Relaxed structures: SrNiO3

In SrNiO3, a fraction x of the O atoms was replaced by S. Every composition used one cell of 10 atoms with 6 of these sites, and the atoms and the lattice relaxed.

SrNiO3 (P63/mmc), unstable to distortion according to a learned potential, relaxed in PBEsol:
{"group": "P6_3/mmc", "cell": {"a": 5.331, "c": 4.745}, "sites": [["Ni", "2a", 0, 0, 0], ["O", "6h", 0.1553, 0.3106, 0.25], ["Sr", "2d", "1/3", "2/3", 0.75]]}

SrNiSO2 (Cmcm), unstable to distortion according to a learned potential, relaxed in PBEsol:
{"group": "Cmcm", "cell": {"a": 5.714, "b": 10.223, "c": 4.983}, "sites": [["Ni", "4a", 0, 0, 0], ["O", "8g", 0.2235, 0.0557, 0.75], ["S", "4c", 0, 0.1862, 0.25], ["Sr", "4c", 0, 0.3587, 0.75]]}

SrNiS2O (Cmcm), unstable to distortion according to a learned potential, relaxed in PBEsol:
{"group": "Cmcm", "cell": {"a": 5.035, "b": 11.611, "c": 5.661}, "sites": [["Ni", "4a", 0, 0, 0], ["O", "4c", 0, 0.1052, 0.25], ["S", "8g", 0.2362, 0.3848, 0.25], ["Sr", "4c", 0, 0.3566, 0.75]]}

Sr2Ni2S5O (Amm2), unstable to distortion according to a learned potential, relaxed in PBEsol:
{"group": "Amm2", "cell": {"a": 5.671, "b": 5.603, "c": 11.22}, "sites": [["Ni", "4c", 0.2365, 0, 0.0054], ["O", "2a", 0, 0, 0.1234], ["S", "2b", 0.5, 0, 0.8619], ["S", "4d", 0, 0.237, 0.3997], ["S", "4e", 0.5, 0.2499, 0.1032], ["Sr", "2a", 0, 0, 0.6486], ["Sr", "2b", 0.5, 0, 0.3496]]}
